Relaxed structures from a DFT study of these cases:
- the sublimation Re2(CO)10(s) → Re2(CO)10(g); molecular crystal, 2 formula units per primitive cell
- the sublimation 1/2 Re2(CO)10(s) → ReC5O5(g); molecular crystal, 2 formula units per primitive cell
- gaseous Re2(CO)10 in the saturated vapor over solid Re2(CO)10; molecular crystal, 2 formula units per primitive cell
- gaseous ReC5O5 in the saturated vapor over solid Re2(CO)10; molecular crystal, 2 formula units per primitive cell
- gaseous ReC5O5, the monomer of Re2(CO)10; 2 formula units per primitive cell

They can include metastable forms, forms that only their symmetry keeps from distorting, and reference structures, such as a clean host or a free molecule. Many lattices were held, and may come from another functional.

The crystal (Re2(CO)10), relaxed in rev-vdW-DF2 with the lattice free:
{"group": "C2/c", "cell": {"a": 17.674, "b": 6.929, "c": 14.467, "beta": 126.29}, "sites": [["C", "8f", 0.0235, 0.3665, 0.6193], ["C", "8f", 0.0565, 0.2455, 0.2015], ["C", "8f", 0.1302, 0.2362, 0.8512], ["C", "8f", 0.1459, 0.3925, 0.4255], ["C", "8f", 0.213, 0.494, 0.2862], ["O", "8f", 0.0217, 0.2945, 0.9704], ["O", "8f", 0.0323, 0.0925, 0.1626], ["O", "8f", 0.1529, 0.0927, 0.9022], ["O", "8f", 0.1707, 0.3325, 0.5141], ["O", "8f", 0.2191, 0.0153, 0.7092], ["Re", "8f", 0.0974, 0.4923, 0.7732]]}

A free molecule (10 C, 10 O and 2 Re atoms), relaxed in rev-vdW-DF2:
22
pbc="F F F"
O -2.586 -1.635 -1.485
O -2.555 1.52 1.653
O -2.486 2.779 -2.769
O 1.204 3.181 -0.055
O 1.172 0.026 -3.193
O 0.669 -3.004 -1.449
O 3.349 0.402 -0.437
O 0.713 1.458 2.989
O -1.966 -1.947 1.977
O 2.486 -2.779 2.769
C -1.946 -0.691 -1.284
C -1.926 1.307 0.704
C -1.864 2.083 -2.076
C 0.454 2.359 -0.378
C 0.435 0.361 -2.365
C 0.732 -2.247 -0.575
C 2.429 -0.09 0.066
C 0.76 0.579 2.236
C -0.937 -1.578 1.596
C 1.864 -2.083 2.076
Re -0.825 0.923 -0.919
Re 0.825 -0.923 0.919

A free molecule (5 C, 5 O and 1 Re atoms, net moment 1 μB), relaxed in rev-vdW-DF2:
11
pbc="F F F"
O -2.001 -1.453 2.024
O 2.362 -0.631 2.058
O -0.516 2.709 0.604
O 2.219 0.309 -2.279
O -2.144 -0.514 -2.313
C -1.252 -0.999 1.264
C 1.511 -0.478 1.286
C -0.303 1.592 0.355
C 1.42 0.117 -1.461
C -1.343 -0.404 -1.483
Re 0.047 -0.246 -0.055
